Relaxed surfaces of CsLa2I7 (Cmmm)

Miller indices refer to the conventional cell with roughly a = 10.1 Å, b = 16.2 Å, c = 6.3 Å. A slab's termination, or an adsorbate's site, needn't be the most stable one. Unless it was free, the lattice is the bulk crystal's, which may come from another functional.

A (010) slab (4 Cs, 28 I and 8 La atoms), relaxed in r2SCAN+rVV10 with the first 20 atoms held:
40
Lattice="10.0511 0 0 0 12.5276 0 0 0 32.3369" pbc="T T F"
I 0 0 12.741
I 0 6.264 12.741
La 0 3.132 12.988
La 0 9.396 12.988
I 3.132 3.132 14.011
I 6.919 3.132 14.011
I 3.132 9.396 14.011
I 6.919 9.396 14.011
Cs 5.026 0 16.168
I 0 3.132 16.168
Cs 5.026 6.264 16.168
I 0 9.396 16.168
I 3.132 3.132 18.325
I 6.919 3.132 18.325
I 3.132 9.396 18.325
I 6.919 9.396 18.325
La 0 3.132 19.349
La 0 9.396 19.349
I 0 0 19.596
I 0 6.264 19.596
I 5.026 4.67 8.492
Cs 0 6.019 8.911
I 2.034 9.219 10.25
I 8.017 9.219 10.25
I 1.91 2.992 10.343
I 8.141 2.992 10.343
La 5.026 3.297 11.268
I 5.026 0.009 11.446
La 5.026 9.392 11.477
I 5.026 6.335 12.212
I 5.026 0.071 20.125
La 5.026 3.128 20.86
I 5.026 6.273 20.891
La 5.026 9.561 21.069
I 1.91 9.256 21.994
I 8.141 9.256 21.994
I 2.034 2.955 22.087
I 8.017 2.955 22.087
Cs 0 12.282 23.426
I 5.026 10.933 23.845

A (110) slab (4 Cs, 28 I and 8 La atoms), relaxed in r2SCAN+rVV10 with the first 22 atoms held:
40
Lattice="9.4293 0 0 0 12.5276 0 0 0 33.3891" pbc="T T F"
Cs 0 0 12.442
Cs 0 6.264 12.442
I 6.595 3.132 12.895
I 6.595 9.396 12.895
I 3.85 0 14.868
I 3.85 6.264 14.868
La 4.06 3.132 15
La 4.06 9.396 15
I 0.816 3.132 15.194
I 0.816 9.396 15.194
I 6.751 3.132 16.695
I 6.751 9.396 16.695
I 3.257 3.132 18.195
I 3.257 9.396 18.195
La 0.012 3.132 18.39
La 0.012 9.396 18.39
I 0.222 0 18.521
I 0.222 6.264 18.521
I 6.907 3.132 20.494
I 6.907 9.396 20.494
Cs 4.072 0 20.947
Cs 4.072 6.264 20.947
I 3.634 3.132 7.457
I 8.402 9.396 9.332
I 8.404 3.132 9.374
La 5.375 3.132 9.872
I 5.101 6.335 10.089
La 5.465 9.396 10.063
I 5.101 12.457 10.089
I 2.769 3.132 11.942
I 2.752 9.396 11.889
I 1.303 9.396 21.447
I 1.32 3.132 21.5
I 8.401 0.071 23.301
La 8.036 3.132 23.327
I 8.401 6.193 23.301
La 8.127 9.396 23.517
I 5.097 9.396 24.015
I 5.1 3.132 24.057
I 0.439 9.396 25.932

A (110) slab (6 Cs, 42 I and 12 La atoms), relaxed in r2SCAN+rVV10 with the first 26 atoms held:
60
Lattice="9.4293 0 0 0 12.5276 0 0 0 41.8936" pbc="T T F"
I 6.907 3.132 16.242
I 6.907 9.396 16.242
Cs 4.072 0 16.695
Cs 4.072 6.264 16.695
I 1.238 3.132 17.147
I 1.238 9.396 17.147
I 7.923 0 19.12
I 7.923 6.264 19.12
La 8.132 3.132 19.252
La 8.132 9.396 19.252
I 4.888 3.132 19.447
I 4.888 9.396 19.447
I 1.394 3.132 20.947
I 1.394 9.396 20.947
I 7.329 3.132 22.447
I 7.329 9.396 22.447
La 4.085 3.132 22.642
La 4.085 9.396 22.642
I 4.294 0 22.774
I 4.294 6.264 22.774
I 1.55 3.132 24.746
I 1.55 9.396 24.746
Cs 8.145 0 25.199
Cs 8.145 6.264 25.199
I 5.31 3.132 25.652
I 5.31 9.396 25.652
I 5.063 2.375 8.35
I 5.063 10.153 8.35
Cs 7.791 0 9.633
I 3.531 6.264 10.878
I 1.089 2.385 11.08
La 4.192 3.106 11.146
La 4.192 9.421 11.146
I 1.089 10.142 11.08
I 4.862 0 12.117
I 7.059 3.957 12.206
I 7.059 8.571 12.206
La 0.073 3.143 14.151
I 3.368 3.278 14.221
I 3.368 9.25 14.221
La 0.073 9.384 14.151
I 9.257 0 14.479
I 0.403 6.264 14.505
I 2.385 0 27.389
I 2.96 6.264 27.415
I 8.849 2.986 27.672
La 2.714 3.12 27.743
La 2.714 9.407 27.743
I 8.849 9.542 27.672
I 5.158 2.307 29.687
I 5.158 10.22 29.687
I 7.355 6.264 29.776
La 8.025 3.157 30.747
La 8.025 9.37 30.747
I 1.699 3.878 30.814
I 1.699 8.649 30.814
I 8.686 0 31.016
Cs 4.426 6.264 32.261
I 7.154 3.889 33.544
I 7.154 8.639 33.544

A (010) slab (3 Cs, 21 I and 6 La atoms), relaxed in r2SCAN+rVV10 with the first 10 atoms held:
30
Lattice="6.2638 0 0 0 10.0511 0 0 0 38.1583" pbc="T T F"
I 3.132 0 16.168
Cs 0 5.026 16.168
I 3.132 3.132 18.325
I 3.132 6.919 18.325
La 3.132 0 19.349
I 0 0 19.596
I 0 5.026 20.719
La 3.132 5.026 20.967
I 3.132 1.894 21.99
I 3.132 8.157 21.99
I 3.132 5.026 8.126
Cs 0 0 9.017
I 3.132 1.861 10.32
I 3.132 8.19 10.32
La 3.132 5.026 11.201
I 0 5.026 11.701
I 0 0 12.88
La 3.132 0 13.02
I 3.132 3.125 13.946
I 3.132 6.926 13.946
Cs 0 0 24.035
I 3.132 5.026 24.154
I 3.132 1.921 26.183
I 3.132 8.13 26.183
I 0 5.026 27.276
La 3.132 5.026 27.406
I 0 0 28.556
La 3.132 0 28.698
I 3.132 2.947 29.974
I 3.132 7.104 29.974

A (010) slab (6 Cs, 42 I and 12 La atoms), relaxed in r2SCAN+rVV10 with the first 24 atoms held:
60
Lattice="10.0511 0 0 0 12.5276 0 0 0 40.3153" pbc="T T F"
Cs 5.026 0 16.168
I 0 3.132 16.168
Cs 5.026 6.264 16.168
I 0 9.396 16.168
I 3.132 3.132 18.325
I 6.919 3.132 18.325
I 3.132 9.396 18.325
I 6.919 9.396 18.325
La 0 3.132 19.349
La 0 9.396 19.349
I 0 0 19.596
I 0 6.264 19.596
I 5.026 0 20.719
I 5.026 6.264 20.719
La 5.026 3.132 20.967
La 5.026 9.396 20.967
I 1.894 3.132 21.99
I 8.157 3.132 21.99
I 1.894 9.396 21.99
I 8.157 9.396 21.99
Cs 0 0 24.147
I 5.026 3.132 24.147
Cs 0 6.264 24.147
I 5.026 9.396 24.147
I 5.026 5.009 8.64
Cs 0 6.058 8.979
I 1.92 3.075 10.296
I 8.131 3.075 10.296
I 2.065 9.097 10.313
I 7.986 9.097 10.313
I 5.026 0.052 11.001
La 5.026 3.371 11.269
La 5.026 9.485 11.572
I 5.026 6.417 12.439
I 0 12.441 12.464
La 0 3.015 12.943
I 0 6.227 12.985
La 0 9.393 12.959
I 3.122 2.921 13.942
I 6.929 2.921 13.942
I 3.078 9.858 14.048
I 6.973 9.858 14.048
I 1.947 3.594 26.267
I 8.104 3.594 26.267
I 1.904 9.185 26.373
I 8.147 9.185 26.373
I 5.026 12.491 27.33
La 5.026 3.129 27.357
La 5.026 9.278 27.373
I 0 0.153 27.876
I 5.026 6.177 27.851
La 0 3.221 28.743
La 0 9.634 29.046
I 0 6.316 29.315
I 2.961 2.833 30.002
I 7.09 2.833 30.002
I 3.105 9.339 30.019
I 6.946 9.339 30.019
Cs 5.026 12.322 31.336
I 0 11.273 31.675

A (130) slab (10 Cs, 70 I and 20 La atoms), relaxed in r2SCAN+rVV10 with the first 38 atoms held:
100
Lattice="12.5276 0 0 0 17.0575 0 0 0 39.8863" pbc="T T F"
La 3.132 14.103 15.702
La 9.396 14.103 15.702
I 0 14.219 15.921
I 6.264 14.219 15.921
I 3.132 10.857 16.263
I 9.396 10.857 16.263
I 3.132 17.012 17.151
I 9.396 17.012 17.151
I 3.132 3.732 17.593
I 9.396 3.732 17.593
I 3.132 7.509 18.034
I 9.396 7.509 18.034
I 3.132 13.665 18.922
I 9.396 13.665 18.922
I 0 10.302 19.264
I 6.264 10.302 19.264
La 3.132 10.418 19.483
La 9.396 10.418 19.483
Cs 0 16.347 19.943
Cs 6.264 16.347 19.943
La 3.132 5.219 20.403
La 9.396 5.219 20.403
I 0 5.335 20.622
I 6.264 5.335 20.622
I 3.132 1.973 20.964
I 9.396 1.973 20.964
I 3.132 8.129 21.852
I 9.396 8.129 21.852
I 3.132 11.906 22.294
I 9.396 11.906 22.294
I 3.132 15.682 22.736
I 9.396 15.682 22.736
I 3.132 4.781 23.624
I 9.396 4.781 23.624
I 0 1.418 23.965
I 6.264 1.418 23.965
La 3.132 1.534 24.184
La 9.396 1.534 24.184
I 9.396 4.4 8.159
I 9.396 8.26 8.5
I 3.132 7.952 8.7
I 3.132 13.409 8.737
I 9.396 13.568 8.84
La 3.132 10.736 10.232
La 9.396 10.795 10.212
I 0.016 10.79 10.6
I 6.248 10.79 10.6
La 9.396 5.79 10.822
Cs 6.304 14.729 11.239
Cs 12.487 14.729 11.239
La 3.132 5.976 11.263
I 0.013 6.153 11.373
I 6.251 6.153 11.373
I 3.132 2.822 11.453
I 9.396 2.627 11.578
I 9.396 8.697 12.574
I 3.132 8.803 12.774
I 3.132 12.708 12.789
I 9.396 12.652 12.85
I 9.396 16.348 13.339
I 3.132 16.405 13.299
I 9.396 5.415 14.193
I 3.132 5.47 14.377
La 3.132 2.247 14.75
La 9.396 2.256 14.736
I 0.016 2.059 14.81
I 6.247 2.059 14.81
Cs 6.379 7.983 15.288
Cs 12.412 7.983 15.288
Cs 0.115 7.654 24.598
Cs 6.149 7.654 24.598
La 9.396 13.39 25.136
I 6.28 13.579 25.077
I 12.511 13.579 25.077
La 3.132 13.381 25.15
I 9.396 10.167 25.51
I 3.132 10.222 25.694
I 3.132 16.347 26.547
I 9.396 16.29 26.587
I 3.132 2.986 27.037
I 9.396 2.93 27.098
I 9.396 6.835 27.112
I 3.132 6.94 27.312
I 3.132 13.011 28.309
I 9.396 12.816 28.434
I 6.277 9.484 28.513
I 12.515 9.484 28.513
Cs 0.04 0.908 28.647
Cs 6.224 0.908 28.647
La 9.396 9.661 28.624
La 3.132 9.847 29.064
I 6.28 4.847 29.286
I 12.512 4.847 29.286
La 3.132 4.842 29.674
La 9.396 4.901 29.654
I 3.132 2.069 31.046
I 9.396 2.228 31.149
I 9.396 7.685 31.187
I 3.132 7.378 31.386
I 3.132 11.238 31.727

A (100) slab (4 Cs, 28 I and 8 La atoms), relaxed in r2SCAN+rVV10 with the first 16 atoms held:
40
Lattice="6.2638 0 0 0 15.9569 0 0 0 35.2445" pbc="T T F"
I 3.132 0 15.109
La 3.132 3.18 15.109
I 0 3.428 15.109
Cs 0 7.978 15.109
I 0 12.529 15.109
La 3.132 12.777 15.109
I 3.132 5.821 17.003
I 3.132 10.135 17.003
I 3.132 2.157 18.241
I 3.132 13.8 18.241
Cs 0 0 20.135
I 0 4.551 20.135
La 3.132 4.798 20.135
I 3.132 7.978 20.135
La 3.132 11.159 20.135
I 0 11.406 20.135
I 3.132 2.732 8.023
I 3.132 13.225 8.023
I 3.132 7.978 9.323
Cs 0 0 9.791
La 3.132 4.859 10.216
La 3.132 11.098 10.216
I 0 4.932 10.553
I 0 11.025 10.553
I 3.132 2.18 11.986
I 3.132 13.777 11.986
I 3.132 5.937 13.262
I 3.132 10.02 13.262
I 3.132 2.041 21.982
I 3.132 13.916 21.982
I 3.132 5.798 23.259
I 3.132 10.159 23.259
I 0 3.046 24.692
I 0 12.911 24.692
La 3.132 3.12 25.028
La 3.132 12.837 25.028
Cs 0 7.978 25.453
I 3.132 0 25.921
I 3.132 5.246 27.221
I 3.132 10.711 27.221
